Relaxed point defects in Bi4Co6O19 (I23)

Each is one defect in a periodic cell, named by the atoms that it adds and removes. Nearby atoms may have rearranged, and its site needn't be the most stable one. Unless it was free, the lattice is the bulk crystal's, which may come from another functional.

One O vacancy (Bi8Co12O37, net moment 14 μB), relaxed in r2SCAN:
57
Lattice="0 0 -8.5495 0 8.5495 0 8.5495 8.5495 -8.5495" pbc="T T T"
O 7.058 13.137 -15.265
O 8.27 11.014 -14.276
O 6.716 7.058 -13.137
Co 5.597 8.549 -12.824
O 7.314 12.824 -12.824
O 6.716 10.04 -12.512
Bi 5.696 5.696 -11.403
O 8.27 14.634 -11.372
O 5.727 8.27 -11.014
O 2.823 8.829 -11.014
O 7.058 12.512 -10.383
Bi 6.925 10.174 -10.174
O 3.962 6.716 -10.04
O 4.587 10.383 -10.04
Co 4.275 8.549 -9.898
O 4.275 4.275 -9.785
O 2.464 2.823 -8.829
O 6.085 14.276 -8.829
Co 1.348 4.275 -8.549
Co 4.275 5.597 -8.549
O 3.063 8.549 -8.549
O 5.487 8.549 -8.549
Co 4.275 11.502 -8.549
Co 7.201 12.824 -8.549
O 2.464 5.727 -8.27
O 6.085 11.372 -8.27
O 4.275 4.275 -7.314
Co 4.275 8.549 -7.201
O 4.587 6.716 -7.058
O 3.962 10.383 -7.058
Bi 1.625 1.625 -6.925
Bi 6.925 6.925 -6.925
O 1.491 3.962 -6.716
O 2.823 8.27 -6.085
O 5.727 8.829 -6.085
Bi 2.853 5.696 -5.696
O 0.28 6.085 -5.727
Bi 5.696 11.403 -5.696
Co 0 4.275 -5.597
O 0 0 -5.487
O 1.834 10.04 -4.587
Co 0 1.348 -4.275
O 1.235 4.275 -4.275
O 4.275 4.275 -4.275
Co 0 7.201 -4.275
O 4.275 7.314 -4.275
Co 2.952 8.549 -4.275
O 4.275 9.785 -4.275
O 1.834 7.058 -3.962
O 0 0 -3.063
Co 0 4.275 -2.952
Bi 2.853 2.853 -2.853
O 0.28 2.464 -2.823
O 1.491 4.587 -1.834
Bi 1.625 6.925 -1.625
O 0 3.063 0
O 0 5.487 0
